Relaxed point defects in ZnCdSeS (Pca21)

Each is one defect in a periodic cell, named by the atoms that it adds and removes. Nearby atoms may have rearranged, and its site needn't be the most stable one. Unless it was free, the lattice is the bulk crystal's, which may come from another functional.

Cd in place of one S atom (Cd13S11Se12Zn12, charge +3, atomic moments summing to 0.5 μB), relaxed in r2SCAN:
48
Lattice="-7.06 0 6.6671 0 -8.1442 6.6671 7.06 8.1442 6.6671" pbc="T T T"
Se 0.711 0.858 2.348
Zn -0.605 -1.04 3.211
Se -0.712 -0.812 5.699
Se -4.205 0.928 5.721
Se 2.888 0.942 5.723
S -0.523 -5.192 5.939
S -0.408 3.098 5.903
S 2.95 5.181 5.884
Cd 0.6 -3.002 6.073
Zn 0.614 1.046 6.548
Zn -2.988 -0.996 6.584
Cd 4.138 3.02 6.757
Se 4.241 -0.842 9.032
Se 0.729 0.924 9.012
Se -2.905 -0.94 9.054
Se 4.165 7.196 9.051
S -2.957 2.88 9.219
S -3.105 -5.194 9.253
S -6.579 -3.007 9.333
S 3.97 2.996 9.271
S 0.475 5.176 9.543
Zn -4.125 -7.175 9.938
Cd 3.421 -3.043 10.017
Zn -0.813 -0.524 10.043
Zn -4.113 1.003 9.958
Zn 2.988 1.046 9.995
Cd 6.382 2.967 10.034
Cd -0.845 -5.594 10.092
Cd -4.141 -3.031 10.058
Cd -0.572 2.945 10.14
Cd 2.968 5.144 10.176
Cd 0.57 -3.005 10.871
Se -0.639 -0.974 12.44
Se 2.84 0.923 12.411
S -3.981 -2.986 12.618
S -0.516 2.963 12.654
S 3.035 5.182 12.689
Zn -6.495 -7.14 13.222
Cd -2.899 -5.166 13.342
Zn -3.014 -1.008 13.258
Zn 4.067 -0.988 13.276
Zn 0.603 1.063 13.328
Cd 4.129 3.013 13.378
Cd 0.611 5.13 13.436
Cd 0.706 -2.992 13.82
Se 0.66 0.91 15.752
Zn -0.564 -0.946 16.704
Se -0.703 -0.937 19.125

Cd in place of one S atom (Cd13S11Se12Zn12, charge -1, atomic moments summing to 0.5 μB), relaxed in r2SCAN:
48
Lattice="-7.06 0 6.6671 0 -8.1442 6.6671 7.06 8.1442 6.6671" pbc="T T T"
Se 0.649 0.811 2.378
Zn -0.547 -1.072 3.406
S -0.5 3.039 5.571
Se 2.829 0.934 5.696
S -0.604 -5.383 5.825
Se -4.152 0.947 5.772
Se -0.592 -1.037 5.855
S 3.253 5.109 6.231
Zn 0.487 1.11 6.446
Zn -2.923 -1.024 6.594
Cd 4.242 2.86 6.802
Cd 0.325 -3.363 7.147
Se 0.678 1.088 8.942
Se -2.988 -0.913 9.073
Se 4.237 -0.905 9.071
S 0.511 5.22 9.098
Se 4.253 7.271 9.147
S -3.147 -5.136 9.231
S -2.914 2.945 9.208
S -6.602 -3.01 9.278
S 3.986 2.928 9.321
Cd -0.579 -5.021 9.381
Cd 0.713 -2.626 9.828
Zn 2.928 0.957 9.946
Zn -4.127 1.088 9.896
Zn -4.062 -7.099 9.997
Zn -0.761 -0.599 9.979
Cd 6.423 2.96 10.001
Cd 2.903 5.151 9.968
Cd -0.53 3.119 10.059
Cd -4.209 -3.007 10.188
Cd 3.249 -3.071 10.329
Se -0.624 7.137 12.346
Se 2.819 0.801 12.4
Se -0.819 -0.875 12.471
S 3.061 5.169 12.537
S -0.426 2.951 12.598
S -4.254 -3.001 12.729
Cd 0.694 -3.025 13.144
Zn -6.47 -7.231 13.249
Cd -2.814 -5.03 13.305
Zn -3.116 -1.067 13.306
Zn 0.551 0.961 13.301
Cd 4.053 2.95 13.34
Zn 4.208 -0.999 13.363
Cd 0.677 5.108 13.419
Se 0.73 0.921 15.735
Zn -0.519 -0.999 16.533

Cd in place of one S atom (Cd13S11Se12Zn12, charge -3, atomic moments summing to 0.5 μB), relaxed in r2SCAN:
48
Lattice="-7.06 0 6.6671 0 -8.1442 6.6671 7.06 8.1442 6.6671" pbc="T T T"
Se 0.532 1.041 2.424
Zn -0.561 -0.949 3.275
Se -0.642 -0.947 5.699
S -0.451 -5.152 5.835
Se 2.824 0.9 5.796
Se -4.203 0.983 5.767
S -0.531 2.889 6.218
S 3.33 5.134 6.157
Zn -2.927 -0.981 6.552
Zn 0.544 0.931 6.738
Cd 0.851 -3.03 6.773
Cd 4.258 2.909 6.775
Se -3.1 -0.775 8.994
Se 4.231 -0.967 9.133
S 0.501 5.198 9.095
S -3.22 -5.203 9.192
S -6.63 -2.952 9.243
Se 0.659 0.811 9.182
Se 4.181 7.264 9.158
Cd 0.397 -3.018 9.303
S 3.972 2.9 9.317
S -2.891 2.89 9.395
Cd -4.155 -2.97 9.933
Cd 2.832 5.114 9.947
Zn -4.182 -7.122 9.988
Zn -0.888 -1.021 10.028
Zn 2.955 0.913 9.993
Zn -4.248 1.116 9.993
Cd 6.408 3 10.006
Cd -0.423 3.064 10.018
Cd 2.939 -3.14 10.159
Cd -0.904 -5.135 10.334
Cd 0.751 -3.098 12.07
S -3.822 -2.957 12.426
Se -0.689 -0.807 12.51
Se 2.928 0.904 12.466
S 3.079 5.19 12.537
S -0.383 2.981 12.612
Zn -6.499 -7.066 13.297
Zn 0.636 1.022 13.32
Zn -2.937 -1.02 13.351
Zn 4.201 -1.003 13.376
Cd 4.244 3.048 13.356
Cd 0.67 5.162 13.375
Cd -2.96 -5.069 13.552
Se 0.635 0.901 15.763
Zn -0.527 -1.102 16.601
Se -0.602 -0.882 19.079

Cd in place of one Se atom (Cd13S12Se11Zn12, charge +4), relaxed in r2SCAN:
48
Lattice="-7.06 0 6.6671 0 -8.1442 6.6671 7.06 8.1442 6.6671" pbc="T T T"
Zn -0.886 -1.417 3.471
Se -0.534 -0.93 5.749
S -0.549 -5.005 5.809
Se 2.859 0.87 5.835
Se -4.153 0.955 5.824
S -0.479 2.997 6.036
S 3.057 5.19 6.008
Zn -2.738 -1.056 6.549
Zn 0.586 1.067 6.641
Cd 0.723 -3.036 6.786
Cd 4.051 3.015 6.798
Cd -5.367 -0.925 7.611
S -6.513 -2.832 9.107
Se -3.002 -0.919 9.065
Se 0.654 0.947 9.076
Se 4.156 7.284 9.099
Se 4.183 -0.878 9.153
S -3.071 -5.152 9.269
S 0.501 -2.95 9.284
S -3.101 3.045 9.346
S 3.945 3.03 9.315
S 0.451 5.199 9.354
Cd 6.358 3.079 9.899
Zn -4.098 -7.085 9.971
Zn -0.381 -0.977 10.048
Zn 2.946 1.052 9.989
Cd -0.642 3.026 10.022
Cd 2.856 5.174 10.059
Cd -4.177 -3.07 10.207
Cd 2.905 -2.929 10.175
Cd -0.901 -4.673 10.34
Zn -3.572 1.081 10.26
Zn -6.565 -6.958 12.369
Se -0.679 -0.968 12.446
Se 2.858 0.933 12.443
Se -0.627 7.209 12.531
S -0.638 2.751 12.567
S 3.033 5.222 12.648
S -3.964 -2.981 12.676
Cd 0.53 4.784 13.083
Zn 4.048 -0.991 13.31
Zn 0.587 0.928 13.313
Zn -2.933 -1.03 13.385
Cd 4.137 2.995 13.389
Cd -2.867 -5.079 13.527
Cd 0.665 -2.984 13.491
Se 0.665 0.958 15.816
Zn -0.6 -0.999 16.609

Cd in place of one Se atom (Cd13S12Se11Zn12, charge -2), loosely relaxed in r2SCAN:
48
Lattice="-7.06 0 6.6671 0 -8.1442 6.6671 7.06 8.1442 6.6671" pbc="T T T"
Cd 0.505 1.046 2.114
Zn 0.584 -0.959 3.757
Se -4.139 0.899 5.516
S -0.447 -5.13 5.722
Se -0.613 -0.941 5.885
S 3.031 5.185 5.931
Se 2.891 0.961 5.962
S -0.607 2.991 6.257
Zn -3 -0.999 6.553
Cd 4.219 3.086 6.745
Cd 0.627 -3.093 6.82
Zn 0.553 1.03 6.756
Se -2.79 -0.95 9.02
Se 4.436 7.261 9.019
Se 4.132 -1.02 9.079
S -3.047 -5.159 9.172
S -6.561 -2.961 9.173
Se 0.678 0.956 9.197
S 0.433 -3.037 9.341
S 3.997 2.979 9.271
S 0.519 5.107 9.268
S -3.285 2.707 9.383
Zn -4.006 -7.176 9.727
Zn -0.52 -1.041 9.912
Cd 6.468 3.035 9.883
Cd 3.006 5.274 9.947
Cd 2.851 -3.166 10.049
Cd -4.117 -3.056 9.974
Zn 2.997 0.996 9.956
Cd -0.808 3.008 9.983
Zn -4.425 0.459 10.245
Cd -0.607 -5.332 10.347
Se -0.691 -0.928 12.395
Se 2.888 0.942 12.403
S 3.07 5.175 12.509
S -4.022 -3.015 12.576
S -0.461 3.028 12.55
Zn -6.463 -7.192 13.022
Zn 0.562 1.034 13.204
Zn -2.985 -1.066 13.308
Zn 4.115 -1.006 13.294
Cd 4.264 3.045 13.334
Cd 0.656 5.246 13.307
Cd 0.619 -3.001 13.397
Cd -3.077 -5.224 13.527
Se 0.669 0.874 15.649
Zn -0.588 -1.082 16.461
Se -0.734 -0.964 18.864

Cd in place of one Se atom (Cd13S12Se11Zn12, charge +1, atomic moments summing to 0.5 μB), relaxed in r2SCAN:
48
Lattice="-7.06 0 6.6671 0 -8.1442 6.6671 7.06 8.1442 6.6671" pbc="T T T"
Cd 0.726 0.805 2.35
Zn -0.755 -1.358 3.391
Se -0.648 -0.937 5.748
Se -4.136 0.92 5.723
Se 2.86 0.894 5.747
S 3.059 5.14 5.941
S -0.47 -5.193 5.972
S -0.497 2.997 5.965
Zn -2.959 -1.044 6.592
Zn 0.552 1.058 6.603
Cd 4.175 2.995 6.738
Cd 0.664 -3.02 6.766
Se -2.805 -0.993 9.049
Se 0.689 0.925 9.05
Se 4.197 7.251 9.044
Se 4.213 -0.935 9.068
S -3.073 -5.135 9.266
S -6.578 -3.06 9.254
S 0.507 -2.97 9.281
S -3.042 2.966 9.274
S 4.025 2.958 9.276
S 0.511 5.15 9.253
Zn -4.085 -7.086 9.92
Zn -0.495 -1.013 9.948
Zn 2.976 0.997 9.94
Cd -0.589 3.011 10.044
Cd 2.914 5.122 10.04
Cd -0.62 -5.156 10.066
Cd -4.167 -3.011 10.086
Cd 2.907 -3.001 10.078
Zn -3.72 0.96 10.067
Cd 6.427 2.932 10.071
Se -0.661 -0.925 12.401
Se 2.864 0.912 12.399
Se -0.689 7.153 12.373
S -4.007 -2.984 12.608
S -0.482 2.956 12.591
S 3.067 5.155 12.586
Zn -6.472 -7.19 12.881
Zn 4.071 -1.032 13.239
Zn -2.94 -1.045 13.285
Zn 0.575 1.005 13.267
Cd -2.886 -5.117 13.402
Cd 0.639 -3.009 13.378
Cd 4.144 2.985 13.408
Cd 0.654 5.096 13.368
Se 0.687 0.89 15.736
Zn -0.551 -1.051 16.563

Cd in place of one Se atom (Cd13S12Se11Zn12, charge +3, atomic moments summing to 0.5 μB), relaxed in r2SCAN:
48
Lattice="-7.06 0 6.6671 0 -8.1442 6.6671 7.06 8.1442 6.6671" pbc="T T T"
Zn -0.882 -1.397 3.469
Se -0.637 -0.928 5.772
Se -4.156 0.927 5.78
Se 2.859 0.886 5.811
S -0.509 -5.086 5.899
S -0.479 2.999 5.982
S 3.055 5.161 5.976
Zn -2.912 -1.065 6.572
Zn 0.563 1.048 6.607
Cd 0.691 -3.007 6.745
Cd 4.135 3.013 6.771
Cd -5.639 -0.398 8.326
Se 0.652 0.953 9.048
Se 4.165 7.256 9.048
Se -2.916 -0.972 9.074
Se 4.196 -0.902 9.102
S -3.071 -5.192 9.234
S -6.539 -2.918 9.19
S 0.525 -2.945 9.262
S -3.054 3.012 9.306
S 3.99 2.994 9.292
S 0.477 5.191 9.291
Zn 2.949 1.026 9.941
Zn -4.111 -7.13 9.952
Zn -0.433 -0.976 9.99
Cd 6.386 2.982 10.002
Cd 2.877 5.14 10.043
Cd 2.935 -2.962 10.137
Cd -0.601 3.044 10.051
Cd -4.163 -3.103 10.167
Zn -3.589 1.05 10.215
Cd -0.882 -4.707 10.262
Se -0.668 -0.929 12.406
Se 2.85 0.914 12.395
Se -0.669 7.189 12.429
S -0.539 2.895 12.587
S 3.049 5.174 12.601
Zn -6.541 -7.053 12.726
S -3.977 -2.985 12.65
Zn 4.06 -1.008 13.244
Cd 0.613 4.985 13.229
Zn -2.924 -1.033 13.334
Zn 0.582 0.992 13.277
Cd 4.122 2.984 13.343
Cd 0.657 -2.972 13.435
Cd -2.879 -5.115 13.466
Se 0.676 0.938 15.753
Zn -0.574 -1.001 16.571

Zn in place of one S atom (Cd12S11Se12Zn13, charge +2), relaxed in r2SCAN:
48
Lattice="-7.06 0 6.6671 0 -8.1442 6.6671 7.06 8.1442 6.6671" pbc="T T T"
Se 0.68 0.891 2.374
Zn -0.587 -1.017 3.258
Se -0.699 -0.842 5.742
Se -4.19 0.931 5.724
Se 2.883 0.92 5.738
S -0.515 -5.205 5.941
S -0.45 3.041 5.942
S 3.035 5.162 5.946
Cd 0.628 -3.024 6.103
Zn -2.994 -1.015 6.576
Zn 0.603 1.046 6.58
Cd 4.16 3.001 6.766
Se -2.918 -0.926 9.049
Se 0.724 0.962 9.042
Se 4.194 -0.934 9.077
Se 4.19 7.197 9.088
S -3.022 -5.189 9.26
S -6.565 -2.997 9.347
S -3.004 2.931 9.268
S 3.991 2.964 9.292
S 0.483 5.177 9.405
Zn -4.089 -7.15 9.937
Cd -4.111 -3.052 10.046
Cd 3.051 -3.064 10.048
Zn -0.813 -0.517 10.034
Zn -4.127 1.023 9.958
Zn 3.003 1.002 10.005
Cd 6.406 2.957 10.031
Cd -0.671 -5.325 10.071
Cd -0.599 3.012 10.131
Cd 2.936 5.125 10.13
Zn 0.418 -2.849 10.646
Se -0.647 -0.975 12.431
Se 2.861 0.899 12.431
Se -0.679 7.209 12.452
S -3.957 -2.996 12.609
S -0.487 2.951 12.655
S 3.031 5.164 12.657
Zn -6.473 -7.145 13.247
Zn -2.997 -1.016 13.299
Zn 4.095 -1.018 13.307
Zn 0.607 1.029 13.329
Cd -2.891 -5.174 13.4
Cd 4.13 3.003 13.382
Cd 0.613 5.127 13.445
Cd 0.719 -3.048 13.626
Se 0.672 0.893 15.762
Zn -0.575 -0.995 16.679

Zn in place of one S atom (Cd12S11Se12Zn13, charge +4), relaxed in r2SCAN:
48
Lattice="-7.06 0 6.6671 0 -8.1442 6.6671 7.06 8.1442 6.6671" pbc="T T T"
Se 0.644 0.958 2.285
Zn -0.593 -0.98 3.143
Se -0.774 -0.855 5.627
Se -4.234 1.011 5.662
Se 2.854 1.013 5.717
S -0.569 -5.179 5.839
S -0.417 3.157 5.945
Cd 0.592 -3.014 6.023
S 2.831 5.172 5.988
Zn -3.062 -0.936 6.503
Zn 0.507 0.936 6.468
Cd 4.429 3.039 6.559
Cd 1.745 3.181 7.747
Se -2.992 -0.872 8.972
Se 4.181 -0.901 9.025
Se 0.706 0.879 8.994
S 0.484 5.198 8.951
Se 4.178 7.298 9.003
S -3.089 -5.119 9.21
S -3.037 2.957 9.238
S 3.913 3.009 9.157
S -6.597 -2.957 9.26
Zn -4.151 -7.078 9.875
Zn -4.196 1.052 9.905
Cd -4.154 -2.985 10.019
Zn 3.02 0.991 10.009
Cd 6.44 3.01 9.965
Cd -0.619 3.069 9.985
Zn -0.969 -0.482 10.064
Cd 2.914 5.298 10.063
Cd -0.871 -5.54 10.183
Cd 3.356 -3.017 10.213
Se -0.719 -0.872 12.387
Se 2.871 0.94 12.387
S -0.316 3.047 12.477
S -4.002 -2.933 12.566
S 3.031 5.219 12.551
Zn -6.542 -7.13 13.131
Zn 0.469 -2.785 13.173
Zn 0.61 1.047 13.222
Zn -3.042 -0.975 13.257
Zn 4.058 -0.997 13.252
Cd 4.11 3.067 13.342
Cd -2.937 -5.095 13.366
Cd 0.66 5.243 13.396
Se 0.638 0.945 15.651
Zn -0.576 -0.936 16.536
Se -0.727 -0.956 18.974

Zn in place of one S atom (Cd12S11Se12Zn13, charge -2), relaxed in r2SCAN:
48
Lattice="-7.06 0 6.6671 0 -8.1442 6.6671 7.06 8.1442 6.6671" pbc="T T T"
Se 0.665 0.797 2.416
Zn -0.551 -1.068 3.405
Se 2.853 0.91 5.732
S -0.555 3.03 5.711
Se -0.658 -0.969 5.843
Se -4.203 0.989 5.769
S -0.551 -5.222 5.956
S 3.304 5.078 6.351
Zn 0.512 1.124 6.492
Zn -3.004 -0.999 6.573
Cd 4.278 2.812 6.862
Cd 0.155 -3.106 7.458
Se -3.025 -0.926 9.047
Se 0.72 1.179 8.958
Se 4.182 -1.029 9.133
S 0.506 5.239 9.118
Se 4.229 7.282 9.179
S -3.061 -5.122 9.298
S -6.598 -3.017 9.306
S -2.926 2.934 9.274
S 4.032 2.884 9.388
Zn -0.634 -0.796 9.51
Cd -0.389 -4.971 9.634
Zn -4.105 1.055 9.936
Zn -4.085 -7.057 9.988
Zn 0.696 -2.603 9.988
Zn 2.954 0.9 9.971
Cd 2.9 5.116 9.956
Cd 6.458 2.967 10.124
Cd -0.544 3.144 10.091
Cd -4.195 -3.025 10.249
Cd 3.015 -3.224 10.447
Se -0.796 -0.933 12.344
Se 2.839 0.819 12.444
Se -0.613 7.193 12.392
S 3.043 5.154 12.537
S -0.405 2.936 12.629
S -4.306 -2.972 12.788
Cd 0.723 -3.008 13.119
Zn -6.5 -7.137 13.306
Zn -3.031 -1.111 13.334
Zn 0.522 0.883 13.279
Cd -2.893 -5 13.378
Zn 4.213 -0.996 13.388
Cd 4.089 2.966 13.415
Cd 0.663 5.122 13.445
Se 0.69 0.923 15.741
Zn -0.562 -1.003 16.564

Zn in place of one S atom (Cd12S11Se12Zn13, charge -4), relaxed in r2SCAN:
48
Lattice="-7.06 0 6.6671 0 -8.1442 6.6671 7.06 8.1442 6.6671" pbc="T T T"
Se 0.578 0.856 2.428
Zn -0.553 -1.065 3.348
Se -0.598 -1.012 5.769
Se -4.189 0.906 5.816
Se 2.85 0.937 5.781
S -0.367 -5.162 5.908
S 3.269 5.135 5.951
S -0.529 2.854 6.077
Zn -2.877 -1.012 6.663
Zn 0.554 0.957 6.698
Cd -2.712 -5.091 6.827
Cd 4.18 3.018 6.807
Cd 0.942 -3.037 7.005
Se 4.182 -0.914 9.098
Se -2.907 -0.722 9.092
Zn -0.19 -3.003 9.214
Se 0.737 1.097 9.161
S 0.486 5.189 9.162
Se 4.187 7.177 9.171
S -3.328 -5.325 9.263
S -6.507 -2.988 9.298
S -3.048 3.023 9.354
S 4.059 2.969 9.367
Cd 2.426 -2.994 9.539
Cd -3.961 -2.966 9.945
Zn -4.231 -7.253 10.043
Zn -0.495 -0.85 10.002
Zn 3.008 0.991 10.026
Zn -4.206 1.12 9.957
Cd -0.811 -5.204 10.102
Cd 6.504 3.001 10.081
Cd -0.632 3.16 10.096
Cd 2.802 5.092 10.06
Cd 0.74 -3.124 11.753
Se -0.639 7.223 12.44
S -3.807 -2.941 12.462
Se -0.62 -0.809 12.514
Se 2.967 0.945 12.503
S 3.109 5.162 12.638
S -0.413 2.979 12.673
Zn -6.494 -7.137 13.318
Zn -2.886 -0.965 13.308
Zn 0.659 1.029 13.346
Zn 4.118 -1.087 13.367
Cd 0.672 5.152 13.425
Cd -2.888 -5.107 13.501
Se 0.592 0.839 15.8
Zn -0.611 -1.144 16.626

Zn in place of one S atom (Cd12S11Se12Zn13, charge +3, atomic moments summing to 0.6 μB), relaxed in r2SCAN:
48
Lattice="-7.06 0 6.6671 0 -8.1442 6.6671 7.06 8.1442 6.6671" pbc="T T T"
Se 0.656 0.957 2.297
Zn -0.595 -0.978 3.144
Se -0.755 -0.809 5.627
Se -4.231 0.997 5.657
Se 2.877 0.974 5.671
S -0.545 -5.158 5.896
S -0.454 3.152 5.881
Cd 0.583 -2.973 6.048
S 2.848 5.193 5.952
Zn -3.042 -0.948 6.501
Zn 0.541 1.01 6.482
Cd 4.358 3.037 6.587
Cd 1.75 3.175 7.835
Se -2.962 -0.892 8.969
Se 4.17 -0.86 9.004
Se 0.669 0.819 9.012
S 0.426 5.263 9.012
Se 4.175 7.288 8.997
S -3.126 -5.123 9.17
S -3.032 2.974 9.21
S 4.016 3.019 9.226
S -6.594 -2.95 9.253
Zn -4.148 -7.091 9.868
Zn -4.158 1.053 9.885
Cd -4.16 -2.982 10.013
Zn 2.997 1.026 9.983
Cd 6.465 3.015 10.014
Cd -0.608 3.052 9.967
Cd 2.88 5.276 10.03
Cd -0.897 -5.516 10.137
Zn -0.907 -0.632 10.085
Cd 3.352 -2.988 10.18
Se -0.689 -0.921 12.431
Se 2.853 0.95 12.374
S -0.372 3.035 12.481
S 3.013 5.229 12.532
S -4.014 -2.941 12.561
Zn -6.526 -7.125 13.162
Zn 0.501 -2.854 13.214
Zn -3.023 -0.985 13.235
Zn 4.042 -0.993 13.232
Zn 0.594 1.052 13.231
Cd -2.922 -5.102 13.336
Cd 4.098 3.073 13.304
Cd 0.633 5.228 13.378
Se 0.645 0.96 15.662
Zn -0.594 -0.919 16.547
Se -0.731 -0.923 18.993

Zn in place of one S atom (Cd12S11Se12Zn13, charge -1, atomic moments summing to 0.5 μB), relaxed in r2SCAN:
48
Lattice="-7.06 0 6.6671 0 -8.1442 6.6671 7.06 8.1442 6.6671" pbc="T T T"
Se 0.659 0.803 2.419
Zn -0.542 -1.081 3.44
S -0.487 3.027 5.616
Se 2.834 0.939 5.731
Se -4.148 0.93 5.81
S -0.596 -5.38 5.862
Se -0.578 -1.047 5.896
S 3.15 5.13 6.19
Zn 0.502 1.102 6.509
Zn -2.906 -1.031 6.654
Cd 4.191 2.914 6.82
Cd 0.401 -3.391 7.162
Se 0.668 1.119 9.005
Se -2.91 -0.922 9.132
Se 4.199 -0.905 9.117
S 0.487 5.218 9.186
Se 4.25 7.252 9.164
S -3.078 -5.147 9.282
S -6.571 -3.012 9.32
S -2.97 2.972 9.254
S 3.995 2.955 9.347
Cd -0.485 -4.978 9.453
Zn 0.656 -2.61 9.7
Zn -4.106 1.054 9.923
Zn -4.044 -7.102 10.029
Zn -0.635 -0.691 10.042
Zn 2.922 0.993 9.981
Cd 6.433 2.971 10.033
Cd 2.889 5.156 10.03
Cd -0.592 3.119 10.12
Cd -4.162 -3.017 10.202
Cd 3.058 -3.046 10.297
Se 2.81 0.836 12.439
Se -0.651 7.143 12.396
Se -0.802 -0.876 12.525
S 3.056 5.172 12.596
S -0.46 2.965 12.657
S -4.219 -3.003 12.751
Zn -6.471 -7.234 13.292
Cd -2.812 -5.053 13.347
Cd 0.619 -3.029 13.253
Zn -3.105 -1.049 13.343
Zn 0.54 0.979 13.347
Zn 4.16 -1.008 13.369
Cd 4.068 2.963 13.396
Cd 0.665 5.12 13.458
Se 0.73 0.917 15.784
Zn -0.556 -0.992 16.584

Zn in place of one S atom (Cd12S11Se12Zn13, charge -3, atomic moments summing to 0.5 μB), relaxed in r2SCAN:
48
Lattice="-7.06 0 6.6671 0 -8.1442 6.6671 7.06 8.1442 6.6671" pbc="T T T"
Se 0.609 0.838 2.415
Zn -0.572 -1.069 3.333
Se -0.613 -1.049 5.766
Se -4.216 0.887 5.764
Se 2.826 0.905 5.795
S 3.174 5.167 5.841
S -0.387 -5.127 5.951
S -0.557 2.814 6.172
Zn -2.911 -1.032 6.614
Zn 0.538 0.901 6.729
Cd 4.118 3.035 6.738
Cd 0.969 -3.033 7.049
Se 4.192 -0.922 9.124
Se -2.957 -0.805 9.055
S 0.49 5.239 9.105
Se 4.182 7.184 9.116
Se 0.712 1.051 9.179
S -3.079 -5.248 9.284
S -6.539 -3.002 9.282
S -2.988 2.916 9.349
S 4.039 2.983 9.306
Zn 0.085 -2.947 9.359
Cd 2.639 -3.12 9.661
Zn -4.128 -7.161 9.979
Cd -4.05 -3.004 9.976
Zn -0.611 -0.846 9.989
Zn -4.193 1.048 9.989
Zn 2.997 1.011 9.997
Cd 2.791 5.109 10.039
Cd 6.452 3.017 10.113
Cd -0.56 3.187 10.055
Cd -0.595 -5.218 10.224
Cd 0.621 -3.117 11.955
S -3.816 -2.965 12.485
Se -0.657 -0.762 12.506
Se 2.915 0.96 12.476
S -0.476 3.018 12.638
S 3.065 5.147 12.609
Zn -6.516 -7.125 13.299
Zn 4.08 -1.057 13.31
Zn -2.902 -0.987 13.332
Zn 0.607 1.087 13.344
Cd 4.288 3.034 13.442
Cd 0.639 5.164 13.41
Cd -2.951 -5.162 13.485
Se 0.653 0.932 15.794
Zn -0.555 -1.068 16.599
Se -0.669 -0.909 19.082

Zn in place of one Se atom (Cd12S12Se11Zn13, charge +2), loosely relaxed in r2SCAN:
48
Lattice="-7.06 0 6.6671 0 -8.1442 6.6671 7.06 8.1442 6.6671" pbc="T T T"
Zn 1.035 0.259 2.132
Zn -0.78 -1.312 3.405
Se -0.655 -0.935 5.753
Se -4.159 0.919 5.763
Se 2.871 0.89 5.767
S -0.469 2.973 5.947
S -0.487 -5.156 5.964
S 3.066 5.141 5.959
Zn -2.958 -1.055 6.593
Zn 0.578 1.014 6.596
Cd 0.683 -3.017 6.711
Cd 4.176 2.997 6.754
Se 0.677 0.926 9.044
Se 4.188 7.248 9.044
Se -2.845 -0.98 9.059
Se 4.214 -0.924 9.073
S -3.087 -5.185 9.231
S -6.584 -3.003 9.237
S 0.558 -2.962 9.244
S -3.034 2.978 9.281
S 4.015 2.965 9.283
S 0.5 5.159 9.262
Zn -0.49 -1.004 9.948
Zn 2.97 1.002 9.938
Zn -4.105 -7.139 9.955
Cd 2.906 5.124 10.036
Cd -4.191 -3.033 10.086
Cd 2.963 -2.991 10.111
Zn -3.719 1.003 10.109
Cd -0.582 3.015 10.06
Cd 6.412 2.954 10.058
Cd -0.871 -4.731 10.213
Se -0.66 -0.933 12.393
Se 2.855 0.897 12.392
Se -0.679 7.168 12.4
S -3.981 -2.995 12.6
S -0.492 2.937 12.595
S 3.056 5.161 12.584
Zn -6.512 -7.139 12.876
Zn 4.074 -1.026 13.241
Zn -2.93 -1.049 13.296
Zn 0.58 0.999 13.273
Cd 4.123 2.98 13.342
Cd 0.641 5.065 13.335
Cd -2.881 -5.125 13.429
Cd 0.659 -2.99 13.403
Se 0.683 0.908 15.745
Zn -0.553 -1.034 16.575

Zn in place of one Se atom (Cd12S12Se11Zn13, charge +4), relaxed in r2SCAN:
48
Lattice="-7.06 0 6.6671 0 -8.1442 6.6671 7.06 8.1442 6.6671" pbc="T T T"
Zn -0.83 -1.377 3.399
Se -0.595 -0.92 5.709
Se 2.834 0.922 5.814
Se -4.166 1.037 5.765
S -0.52 -5.05 5.87
S -0.487 3.014 6.018
S 3.021 5.22 6.011
Zn -2.852 -0.871 6.432
Zn 0.555 1.057 6.606
Cd 0.631 -2.999 6.8
Cd 4.052 3.053 6.802
Zn -4.741 -2.059 7.977
Se 0.641 0.957 9.045
S -6.495 -2.911 9.135
Se -2.918 -0.953 9.059
Se 4.163 -0.837 9.126
Se 4.19 7.332 9.06
S -3.071 -5.106 9.222
S 0.54 -2.955 9.301
S -3.107 3.016 9.349
S 3.975 3.065 9.339
S 0.403 5.208 9.345
Cd 2.829 5.231 9.901
Zn -4.09 -7.047 9.974
Zn 2.924 1.086 9.962
Cd 6.386 2.948 9.973
Cd -0.653 3.01 10.034
Zn -0.32 -0.984 10.061
Cd 2.954 -2.924 10.165
Zn -3.622 1.039 10.221
Cd -0.885 -4.685 10.308
Cd -4.121 -3.164 10.438
Se -0.693 -0.916 12.436
Se 2.806 0.986 12.408
S -0.635 2.835 12.58
S 2.978 5.262 12.62
Zn -6.523 -7.026 12.671
S -3.995 -2.936 12.834
Cd 0.312 5.024 12.941
Zn 4 -0.936 13.26
Zn 0.558 0.994 13.309
Cd 4.131 3.015 13.326
Zn -2.938 -0.944 13.375
Cd -2.859 -5.087 13.538
Cd 0.621 -2.95 13.475
Se 0.702 0.936 15.762
Zn -0.623 -0.949 16.591
Se -0.751 -0.837 19.085

Zn in place of one Se atom (Cd12S12Se11Zn13, charge -2), relaxed in r2SCAN:
48
Lattice="-7.06 0 6.6671 0 -8.1442 6.6671 7.06 8.1442 6.6671" pbc="T T T"
Zn 0.535 1.122 2.132
Zn 0.409 -0.87 3.585
Se -4.185 0.909 5.566
S -0.464 -5.124 5.757
Se -0.638 -0.904 5.833
Se 2.852 0.959 5.929
S 3.015 5.212 5.939
S -0.614 3.009 6.196
Zn -3.001 -0.98 6.575
Zn 0.524 1.052 6.743
Cd 4.176 3.085 6.728
Cd 0.596 -3.047 6.79
Se -2.851 -0.899 9.046
Se 4.139 -0.977 9.089
Se 4.463 7.276 9.051
S -3.013 -5.154 9.208
S -6.535 -2.968 9.181
Se 0.658 0.989 9.189
S 0.412 -2.962 9.317
S 3.998 2.998 9.265
S 0.511 5.132 9.281
S -3.314 2.753 9.373
Zn -3.981 -7.158 9.786
Zn -0.572 -0.989 9.924
Cd 6.465 3.04 9.919
Cd -4.1 -3.051 9.988
Cd 2.827 -3.115 10.043
Zn 2.981 1.028 9.973
Cd -0.833 3.033 9.99
Cd 3.01 5.284 9.965
Zn -4.558 0.53 10.204
Cd -0.507 -5.316 10.268
Se -0.702 -0.899 12.411
Se 2.872 0.955 12.421
S 3.065 5.189 12.527
S -4.04 -2.989 12.582
S -0.491 3.036 12.558
Zn -6.489 -7.166 13.182
Zn 0.548 1.058 13.239
Zn -3 -1.042 13.309
Zn 4.115 -0.988 13.319
Cd 0.643 5.241 13.312
Cd 0.597 -2.99 13.404
Cd 4.248 3.053 13.364
Cd -3.076 -5.198 13.512
Se 0.687 0.894 15.679
Zn -0.581 -1.048 16.504
Se -0.727 -0.93 18.915
